Relaxed structures from a DFT study of Sb on N's site in Si3N4 (P63/m)

They can include metastable forms and reference structures, such as a clean host or a free molecule. Learned potentials proposed many of the starting structures, and made any amorphous part.

A periodic cell (N95SbSi72, charge -2), relaxed in DD-r2SCAN (24.8% exact exchange):
168
Lattice="0 -13.1054 0 11.3496 -6.5527 0 -3.7832 6.5527 11.5686" pbc="T T T"
Si 1.567 -8.063 0.607
N 1.519 -6.346 0.582
N 8.562 -15.304 0.723
Si 5.365 -14.61 0.735
Si 9.936 -14.264 0.713
N 5.208 -12.896 0.745
N 1.333 -11.184 0.709
N 8.95 -11.126 0.723
Si -0.222 -10.441 0.714
Si 7.368 -10.437 0.74
N -0.034 -8.729 0.663
N 4.782 -8.728 0.723
N 7.564 -8.728 0.742
Si 9.161 -8.078 0.729
Si 6.17 -7.708 0.738
N 8.969 -6.359 0.716
N 5.118 -4.592 0.723
Si 3.54 -3.85 0.709
N 1.006 -2.174 0.716
N 3.786 -2.147 0.695
Si 2.394 -1.146 0.722
N 2.319 -8.752 1.958
N 2.688 -4.241 2.118
N 10.323 -17.498 2.157
Si 7.752 -15.789 2.167
N 6.184 -15.088 2.17
N 2.36 -13.309 2.161
N 9.821 -13.333 2.154
Si 5.176 -11.968 2.191
Si 2.182 -11.592 2.165
Si 9.78 -11.615 2.168
N 3.788 -10.97 2.177
N 6.566 -10.943 2.179
Si 3.937 -9.262 2.153
N 10 -8.561 2.161
N 6.126 -6.762 2.189
Si 1.443 -5.61 2.211
Si 8.933 -5.41 2.158
Si 5.943 -5.033 2.178
N 0.032 -4.47 2.184
N 7.545 -4.392 2.164
Si 0.246 -2.754 2.167
Si 1.318 -7.854 3.135
N 8.525 -15.285 3.621
Si 5.368 -14.636 3.622
Si 9.91 -14.268 3.602
N 5.26 -12.924 3.618
N 1.349 -11.176 3.611
N 8.95 -11.141 3.615
Si -0.21 -10.452 3.61
Si 7.374 -10.451 3.619
N -0.087 -8.755 3.583
N 4.768 -8.782 3.625
N 7.567 -8.743 3.612
Si 9.163 -8.081 3.596
Si 6.173 -7.733 3.624
N 8.973 -6.361 3.595
N 5.134 -4.509 3.618
Si 3.495 -3.823 3.601
N 1.008 -2.168 3.608
N 3.775 -2.131 3.607
Si 2.387 -1.124 3.618
Sb 3.121 -6.666 4.058
N -1.419 -6.764 5.049
Si 8.93 -5.408 5.038
N -1.355 -1.961 5.042
Si 5.215 -11.999 5.062
Si 2.207 -11.546 5.072
N 3.842 -11.025 5.053
N 6.583 -10.95 5.064
Si 3.98 -9.322 5.143
N 6.206 -6.76 5.058
Si -1.577 -5.046 5.062
Si 5.951 -5.037 5.056
N -0.005 -4.37 5.093
N 7.548 -4.381 5.056
N 2.698 -4.109 5.144
Si 0.229 -2.664 5.061
Si 7.755 -2.676 5.071
N 6.183 -1.975 5.081
N 2.366 -0.19 5.064
N -1.03 2.164 5.05
Si 1.428 -5.344 5.154
N 2.405 -8.939 5.363
N 8.569 -15.266 6.503
N 5.246 -12.899 6.524
N 1.318 -11.232 6.53
N 8.94 -11.144 6.51
Si -0.211 -10.447 6.494
Si 7.367 -10.437 6.511
N 4.87 -8.771 6.539
N -0.019 -8.744 6.532
N 7.591 -8.733 6.496
Si 1.599 -8.115 6.536
Si 9.166 -8.057 6.476
Si -1.368 -7.706 6.504
Si 6.209 -7.709 6.507
N 8.971 -6.344 6.482
N 5.131 -4.579 6.512
N 1.006 -2.135 6.516
Si 5.385 -1.498 6.532
Si 2.404 -1.119 6.511
N 1.367 -6.355 6.603
Si 3.574 -3.811 6.554
N 3.803 -2.118 6.58
N 3.771 -10.92 7.948
N -1.42 -6.751 7.95
Si 5.972 -5.037 7.95
N 7.558 -4.365 7.934
N -1.363 -1.954 7.916
Si -2.41 1.162 7.919
N -1.029 2.188 7.941
Si 5.156 -11.942 7.952
N 6.558 -10.936 7.954
Si 3.975 -9.203 7.952
N 2.421 -8.482 8.035
N 6.156 -6.753 7.95
Si 1.374 -5.4 8.004
Si -1.582 -5.035 7.955
N -0.002 -4.355 7.981
N 2.764 -4.359 7.988
Si 0.213 -2.651 7.952
Si 7.781 -2.661 7.954
N 6.207 -1.964 7.972
N 2.391 -0.203 7.977
Si 2.186 1.506 7.959
Si -2.207 -1.497 9.34
N -2.382 0.218 9.344
Si 7.352 -10.435 9.396
N 0.006 -8.71 9.393
N 4.796 -8.733 9.41
N 7.559 -8.726 9.37
Si 1.587 -8.037 9.437
Si -1.375 -7.693 9.395
Si 6.177 -7.703 9.395
N -2.423 -4.59 9.397
N 5.151 -4.588 9.403
Si 3.574 -3.884 9.425
N 1.019 -2.164 9.4
N 3.789 -2.179 9.433
Si 5.369 -1.508 9.407
Si 2.411 -1.149 9.412
N 5.182 0.208 9.395
N 1.356 1.961 9.402
Si -0.208 2.692 9.375
N -2.768 4.392 9.395
N 1.4 -6.324 9.458
N -1.381 -1.987 10.745
Si 5.148 -11.96 10.842
N 3.765 -10.935 10.844
N 6.538 -10.939 10.834
Si 3.98 -9.227 10.844
N -1.416 -6.755 10.84
N 6.135 -6.756 10.841
Si -1.597 -5.041 10.845
Si 5.99 -5.037 10.846
N 7.571 -4.368 10.82
Si 0.194 -2.658 10.836
Si 7.78 -2.664 10.841
N 6.201 -1.96 10.845
Si -2.377 1.173 10.789
N -1.019 2.228 10.804
N 2.415 -8.512 10.871
Si 1.372 -5.386 10.886
N -0.011 -4.366 10.868
N 2.771 -4.374 10.871
N 2.368 -0.208 10.861
Si 2.174 1.509 10.853

A periodic cell (N95SbSi72, charge +2), relaxed in r2SCAN:
168
Lattice="0 -13.173 0 11.4081 -6.5865 0 -3.8027 6.5865 11.6245" pbc="T T T"
N -0.001 -8.782 0.629
N 8.619 -15.335 0.712
Si 5.388 -14.711 0.712
Si 10.034 -14.347 0.683
N 5.131 -13.002 0.695
N 1.365 -11.213 0.712
N 9.011 -11.2 0.74
Si -0.199 -10.483 0.683
N 4.808 -8.791 0.74
Si 1.571 -8.104 0.683
N 1.422 -6.384 0.712
N 8.995 -6.355 0.74
N 5.188 -4.529 0.695
Si 3.579 -3.898 0.712
N 1.088 -2.228 0.695
N 3.802 -2.196 0.734
Si 2.439 -1.151 0.712
Si 7.408 -10.549 0.767
Si 9.233 -8.069 0.767
Si 6.173 -7.728 0.767
N 7.605 -8.782 1.004
N 10.398 -17.504 2.138
N 10.063 -13.427 2.139
Si 9.889 -11.724 2.144
N 6.592 -11.236 2.145
Si 3.915 -9.289 2.144
N 2.353 -8.589 2.138
N 10.236 -8.433 2.145
N 5.987 -6.678 2.145
Si 9.011 -5.333 2.144
Si 7.821 -15.801 2.173
N 6.231 -15.123 2.177
N 2.375 -13.388 2.177
Si 5.086 -12.095 2.153
Si 2.168 -11.672 2.173
N 3.765 -10.997 2.179
Si 1.418 -5.46 2.173
Si 5.996 -4.944 2.153
N 0.034 -4.414 2.179
N 2.8 -4.422 2.177
N 7.607 -4.35 2.179
Si 0.325 -2.721 2.154
N 8.616 -15.304 3.631
Si 5.388 -14.716 3.635
Si 10.045 -14.332 3.625
N 5.132 -13.004 3.63
N 9.045 -11.461 3.625
N 1.34 -11.232 3.631
Si 7.391 -11.122 3.635
Si -0.217 -10.481 3.625
N -0.001 -8.782 3.622
N 4.565 -8.69 3.625
Si 1.579 -8.12 3.625
Si 9.738 -7.797 3.636
Si 5.685 -7.427 3.635
N 1.451 -6.397 3.631
N 9.205 -6.195 3.625
N 5.185 -4.53 3.63
Si 3.574 -3.895 3.635
N 1.089 -2.226 3.63
N 3.802 -2.196 3.641
Si 2.444 -1.148 3.635
Sb 7.605 -8.782 3.83
Si 5.075 -12.113 5.116
Si 2.166 -11.674 5.09
N 6.598 -11.295 5.133
N 3.766 -11.001 5.083
Si 3.913 -9.294 5.106
N 2.357 -8.588 5.111
N -1.347 -6.837 5.111
N 5.932 -6.653 5.133
Si 1.421 -5.46 5.09
Si 9.007 -5.329 5.106
Si -1.514 -5.137 5.106
Si 5.985 -4.926 5.116
N 0.038 -4.41 5.083
N 2.801 -4.419 5.098
N 7.602 -4.348 5.083
Si 0.346 -2.721 5.116
Si 7.82 -2.626 5.09
N 6.228 -1.951 5.098
N -1.123 -1.811 5.133
N 2.377 -0.217 5.098
N -1.011 2.252 5.111
N 7.605 -8.782 6.173
N 9.021 -11.19 6.516
Si 7.405 -10.597 6.497
N 4.812 -8.804 6.516
Si 9.276 -8.048 6.497
Si 6.133 -7.702 6.497
N 8.982 -6.352 6.516
N 8.615 -15.332 6.551
N 5.115 -13.013 6.58
N 1.364 -11.219 6.551
Si -0.2 -10.483 6.566
N -0.001 -8.782 6.594
Si 1.572 -8.104 6.566
Si -1.374 -7.759 6.566
N 1.428 -6.382 6.551
N 5.187 -4.51 6.58
Si 3.574 -3.894 6.567
N 1.105 -2.237 6.58
N 3.802 -2.196 6.558
Si 5.387 -1.544 6.568
Si 2.445 -1.149 6.567
Si 5.165 -12.03 7.997
N 3.798 -10.981 7.994
N 6.591 -11.002 7.954
Si 4.003 -9.272 7.997
N 2.431 -8.558 8
N -1.41 -6.789 8
N 6.19 -6.794 7.954
Si 1.389 -5.432 8.002
Si -1.578 -5.07 7.997
Si 6.012 -5.046 7.997
N 0.005 -4.393 7.994
N 2.786 -4.41 8.019
N 7.604 -4.386 7.994
Si 0.229 -2.685 7.996
Si 7.811 -2.667 8.002
N -1.373 -1.964 7.954
N 6.228 -1.968 8.019
N 2.393 -0.209 8.019
Si -2.426 1.168 7.997
Si 2.206 1.512 8.002
N -1.022 2.173 8
N 7.605 -8.782 9.323
Si 7.397 -10.502 9.414
N 4.828 -8.768 9.433
Si 6.219 -7.742 9.414
N 1.414 -6.378 9.448
N -2.427 -4.608 9.433
Si -2.21 -1.515 9.414
N -2.403 0.203 9.433
N 1.374 1.964 9.448
N -2.79 4.414 9.448
N -0.001 -8.782 9.458
Si 1.591 -8.104 9.45
Si -1.383 -7.743 9.45
N 5.176 -4.621 9.453
Si 3.594 -3.916 9.47
N 1.015 -2.173 9.453
N 3.802 -2.196 9.52
Si 5.396 -1.516 9.47
Si 2.417 -1.155 9.47
N 5.215 0.207 9.453
Si -0.209 2.674 9.45
Si 5.183 -12.007 10.889
N 3.805 -10.974 10.893
N 6.586 -10.991 10.866
Si 4.012 -9.257 10.888
N 2.435 -8.551 10.892
N -1.418 -6.788 10.893
N 6.202 -6.796 10.866
Si 1.371 -5.435 10.897
Si -1.595 -5.07 10.888
Si 6.023 -5.073 10.889
N -0.004 -4.39 10.893
N 2.788 -4.405 10.933
N 7.606 -4.395 10.893
Si 0.2 -2.68 10.889
Si 7.823 -2.681 10.898
N -1.381 -1.974 10.866
N 6.223 -1.969 10.934
N 2.396 -0.213 10.934
Si -2.418 1.154 10.888
Si 2.213 1.53 10.898
N -1.018 2.166 10.892

A periodic cell (N95SbSi72), relaxed in r2SCAN:
168
Lattice="0 -13.173 0 11.4081 -6.5865 0 -3.8027 6.5865 11.6245" pbc="T T T"
N 5.153 -4.636 0.642
N 8.614 -15.349 0.731
Si 5.384 -14.691 0.724
Si 10.025 -14.339 0.738
N 5.204 -12.965 0.733
N 8.959 -11.254 0.739
N 1.382 -11.167 0.708
Si -0.211 -10.491 0.721
Si 7.398 -10.529 0.721
N 0.006 -8.779 0.742
N 7.657 -8.837 0.666
N 4.848 -8.749 0.722
Si 1.6 -8.101 0.736
Si 9.222 -8.112 0.713
Si 6.298 -7.793 0.677
N 1.402 -6.376 0.724
N 9.049 -6.387 0.713
Si 3.559 -3.888 0.704
N 3.791 -2.175 0.721
N 0.99 -2.133 0.708
Si 2.402 -1.134 0.716
Si 6.082 -5.16 2.029
N 6.461 -6.879 2.103
Si 1.28 -5.406 2.149
N 2.505 -4.186 2.06
N 10.399 -17.58 2.176
Si 7.803 -15.851 2.18
N 6.202 -15.168 2.187
N 9.994 -13.397 2.19
N 2.342 -13.325 2.154
Si 5.18 -12.005 2.178
Si 9.761 -11.685 2.197
Si 2.211 -11.599 2.162
N 3.81 -10.95 2.177
N 6.578 -10.991 2.177
Si 4.05 -9.234 2.186
N 2.456 -8.524 2.192
N 10.054 -8.541 2.175
Si 9.007 -5.444 2.172
N -0.091 -4.385 2.19
N 7.622 -4.394 2.155
Si 0.21 -2.686 2.157
N 8.615 -15.358 3.633
Si 5.375 -14.674 3.63
Si 10.023 -14.341 3.639
N 5.219 -12.948 3.633
N 8.924 -11.27 3.642
N 1.387 -11.162 3.622
Si -0.206 -10.485 3.627
Si 7.382 -10.516 3.639
N 0.011 -8.77 3.636
N 4.901 -8.769 3.635
N 7.671 -8.828 3.634
Si 1.598 -8.072 3.635
Si 9.232 -8.107 3.632
Si 6.34 -7.759 3.634
N 9.051 -6.382 3.631
N 1.36 -6.336 3.634
Sb 4.382 -5.612 3.634
Si 3.138 -3.631 3.632
N 1.049 -2.205 3.63
N 3.74 -2.054 3.627
Si 2.358 -1.036 3.624
Si 5.181 -12.005 5.089
Si 2.212 -11.599 5.081
N 3.81 -10.951 5.081
N 6.579 -10.99 5.101
Si 4.05 -9.234 5.083
N 2.455 -8.523 5.08
N -1.415 -6.81 5.089
Si 1.278 -5.406 5.119
Si 9.007 -5.444 5.088
Si -1.649 -5.097 5.088
N -0.092 -4.384 5.082
N 7.622 -4.393 5.112
Si 0.209 -2.686 5.104
Si 7.804 -2.678 5.086
N -1.355 -1.954 5.089
N 6.202 -1.996 5.073
N 2.342 -0.152 5.094
N -1.01 2.182 5.078
N 6.46 -6.879 5.165
Si 6.082 -5.16 5.239
N 2.505 -4.188 5.204
N 8.615 -15.347 6.536
N 5.208 -12.966 6.532
N 8.959 -11.253 6.549
N 1.381 -11.164 6.531
Si -0.212 -10.488 6.532
N 0.005 -8.776 6.534
N 4.846 -8.749 6.548
Si 1.599 -8.099 6.536
Si -1.384 -7.748 6.543
N 1.398 -6.376 6.545
N 9.05 -6.386 6.548
N 3.791 -2.178 6.53
Si 5.385 -1.52 6.535
Si 2.404 -1.138 6.53
Si 7.399 -10.529 6.558
N 7.656 -8.837 6.603
Si 9.221 -8.112 6.551
Si 6.297 -7.793 6.591
N 5.154 -4.638 6.627
Si 3.56 -3.892 6.559
N 0.99 -2.134 6.551
Si 5.179 -12.022 7.992
N 3.807 -10.971 7.982
N 6.58 -11.008 8.005
Si 4.022 -9.253 7.993
N 2.438 -8.544 7.989
N -1.401 -6.798 7.992
N 6.229 -6.809 8.026
Si 1.38 -5.426 8.002
Si -1.588 -5.076 7.992
N -0.001 -4.388 7.986
N 2.778 -4.409 8.019
N 7.601 -4.4 8.006
Si 0.211 -2.669 8.001
Si 7.812 -2.681 7.989
N -1.369 -1.974 8.011
N 6.229 -1.973 7.981
N 2.4 -0.195 7.978
Si -2.417 1.152 7.993
Si 2.216 1.529 7.967
N -1.025 2.186 7.978
Si 6.008 -5.085 8.054
Si 7.397 -10.503 9.448
N 0.005 -8.782 9.441
Si 1.594 -8.104 9.443
Si -1.378 -7.743 9.442
N 1.4 -6.382 9.449
N -2.426 -4.616 9.438
N 1.026 -2.173 9.446
N 3.807 -2.206 9.422
Si 5.394 -1.525 9.435
Si 2.432 -1.16 9.42
N -2.388 0.204 9.446
N 5.21 0.199 9.439
N 1.372 1.968 9.404
Si -0.21 2.677 9.425
N -2.78 4.409 9.435
N 4.824 -8.765 9.454
N 7.613 -8.791 9.472
Si 6.234 -7.754 9.472
N 5.174 -4.632 9.493
Si 3.593 -3.921 9.461
Si -2.207 -1.521 9.456
Si 2.205 1.504 10.84
Si 5.187 -12.023 10.891
N 3.798 -10.986 10.886
N 6.584 -10.995 10.897
Si 4.008 -9.268 10.9
N 2.426 -8.555 10.9
N -1.409 -6.78 10.888
N 6.21 -6.803 10.918
Si 1.374 -5.433 10.9
Si -1.589 -5.055 10.888
Si 6.02 -5.081 10.928
N 0.002 -4.382 10.897
N 2.773 -4.421 10.902
N 7.607 -4.39 10.914
Si 0.221 -2.665 10.902
Si 7.817 -2.671 10.885
N -1.363 -1.959 10.91
N 6.236 -1.976 10.878
N 2.426 -0.219 10.868
Si -2.418 1.161 10.892
N -1.025 2.186 10.867

A periodic cell (N95SbSi72, charge -2), relaxed in r2SCAN:
168
Lattice="0 -13.173 0 11.4081 -6.5865 0 -3.8027 6.5865 11.6245" pbc="T T T"
Si 1.574 -8.104 0.615
N 1.521 -6.379 0.592
N 8.606 -15.381 0.727
Si 5.393 -14.685 0.738
Si 9.988 -14.337 0.717
N 5.235 -12.962 0.748
N 1.339 -11.243 0.712
N 8.993 -11.185 0.725
Si -0.223 -10.496 0.717
Si 7.405 -10.491 0.742
N -0.035 -8.775 0.666
N 4.806 -8.772 0.726
N 7.602 -8.773 0.744
Si 9.207 -8.119 0.732
Si 6.203 -7.748 0.74
N 9.014 -6.391 0.719
N 5.146 -4.616 0.726
Si 3.559 -3.871 0.713
N 1.011 -2.183 0.72
N 3.806 -2.159 0.698
Si 2.407 -1.151 0.725
N 2.331 -8.799 1.971
N 2.705 -4.266 2.13
N 10.377 -17.591 2.168
Si 7.793 -15.869 2.178
N 6.217 -15.165 2.181
N 2.373 -13.377 2.172
N 9.874 -13.4 2.164
Si 5.202 -12.03 2.201
Si 2.194 -11.651 2.175
Si 9.83 -11.673 2.178
N 3.807 -11.026 2.189
N 6.598 -10.998 2.189
Si 3.956 -9.308 2.162
N 10.051 -8.601 2.171
N 6.16 -6.796 2.198
Si 1.448 -5.637 2.237
Si 8.979 -5.438 2.168
Si 5.975 -5.059 2.187
N 0.029 -4.487 2.191
N 7.585 -4.413 2.174
Si 0.245 -2.765 2.177
Si 1.329 -7.889 3.159
N 8.57 -15.361 3.638
Si 5.396 -14.71 3.639
Si 9.964 -14.342 3.62
N 5.287 -12.991 3.635
N 1.355 -11.235 3.628
N 8.993 -11.2 3.633
Si -0.211 -10.507 3.628
Si 7.412 -10.506 3.636
N -0.087 -8.802 3.6
N 4.791 -8.822 3.644
N 7.607 -8.789 3.629
Si 9.21 -8.121 3.613
Si 6.208 -7.771 3.641
N 9.018 -6.393 3.613
N 5.162 -4.534 3.636
Si 3.515 -3.845 3.618
N 1.013 -2.177 3.625
N 3.795 -2.143 3.625
Si 2.4 -1.131 3.635
Sb 3.159 -6.71 4.092
Si 5.24 -12.061 5.086
Si 2.218 -11.61 5.095
N 3.86 -11.081 5.077
N 6.615 -11.005 5.088
N -1.426 -6.798 5.073
N 6.241 -6.794 5.083
Si 8.976 -5.436 5.063
Si -1.587 -5.072 5.087
Si 5.985 -5.062 5.082
N -0.008 -4.39 5.119
N 7.588 -4.402 5.081
Si 0.228 -2.677 5.085
Si 7.796 -2.688 5.095
N -1.362 -1.968 5.066
N 6.216 -1.985 5.105
N 2.378 -0.193 5.088
N -1.035 2.172 5.075
Si 4.001 -9.37 5.171
Si 1.43 -5.378 5.162
N 2.712 -4.137 5.165
N 2.418 -8.978 5.385
N 8.613 -15.343 6.535
N 8.983 -11.203 6.541
Si -0.212 -10.501 6.525
Si 7.404 -10.491 6.542
N 7.631 -8.778 6.527
Si 9.214 -8.098 6.508
Si -1.375 -7.746 6.535
Si 6.242 -7.748 6.54
N 9.018 -6.377 6.515
N 5.157 -4.604 6.543
N 1.012 -2.146 6.547
Si 2.417 -1.127 6.542
N 5.272 -12.966 6.555
N 1.326 -11.288 6.56
N -0.018 -8.79 6.562
N 4.896 -8.816 6.572
Si 1.607 -8.154 6.567
N 1.372 -6.388 6.63
Si 3.591 -3.834 6.583
N 3.822 -2.132 6.609
Si 5.412 -1.506 6.563
Si 5.182 -12.004 7.99
N 3.791 -10.976 7.986
N 6.591 -10.994 7.992
Si 3.996 -9.251 7.991
N -1.427 -6.786 7.988
N 6.188 -6.787 7.989
Si 1.379 -5.428 8.038
Si -1.591 -5.062 7.993
Si 6.003 -5.063 7.988
N -0.003 -4.378 8.019
N 2.778 -4.383 8.025
N 7.597 -4.387 7.973
Si 0.213 -2.665 7.99
Si 7.821 -2.674 7.992
N -1.37 -1.963 7.955
N 6.239 -1.974 8.01
N 2.403 -0.203 8.014
Si -2.422 1.167 7.959
Si 2.198 1.514 7.997
N -1.034 2.197 7.979
N 2.434 -8.525 8.073
Si 7.39 -10.489 9.442
N 0.006 -8.756 9.438
N 7.598 -8.771 9.415
Si -1.382 -7.733 9.44
Si 6.209 -7.742 9.441
N -2.437 -4.614 9.442
N 5.176 -4.612 9.448
N 1.024 -2.175 9.445
Si -2.218 -1.504 9.387
N -2.394 0.219 9.392
N 5.209 0.208 9.44
N 1.363 1.97 9.447
Si -0.209 2.705 9.422
N -2.782 4.415 9.441
N 4.821 -8.776 9.456
Si 1.595 -8.078 9.483
N 1.406 -6.357 9.502
Si 3.592 -3.905 9.469
N 3.808 -2.191 9.477
Si 5.396 -1.516 9.452
Si 2.423 -1.155 9.457
N -1.389 -1.995 10.799
Si -2.39 1.177 10.846
Si 5.174 -12.021 10.894
N 3.785 -10.99 10.896
N 6.572 -10.997 10.886
Si 4.001 -9.274 10.897
N 2.428 -8.556 10.924
N -1.422 -6.789 10.892
N 6.167 -6.79 10.893
Si 1.378 -5.413 10.937
Si -1.606 -5.067 10.897
Si 6.021 -5.063 10.899
N -0.012 -4.388 10.92
N 2.784 -4.397 10.922
N 7.609 -4.391 10.873
Si 0.193 -2.671 10.888
Si 7.82 -2.678 10.894
N 6.234 -1.969 10.897
N 2.38 -0.208 10.912
Si 2.186 1.517 10.905
N -1.024 2.237 10.858
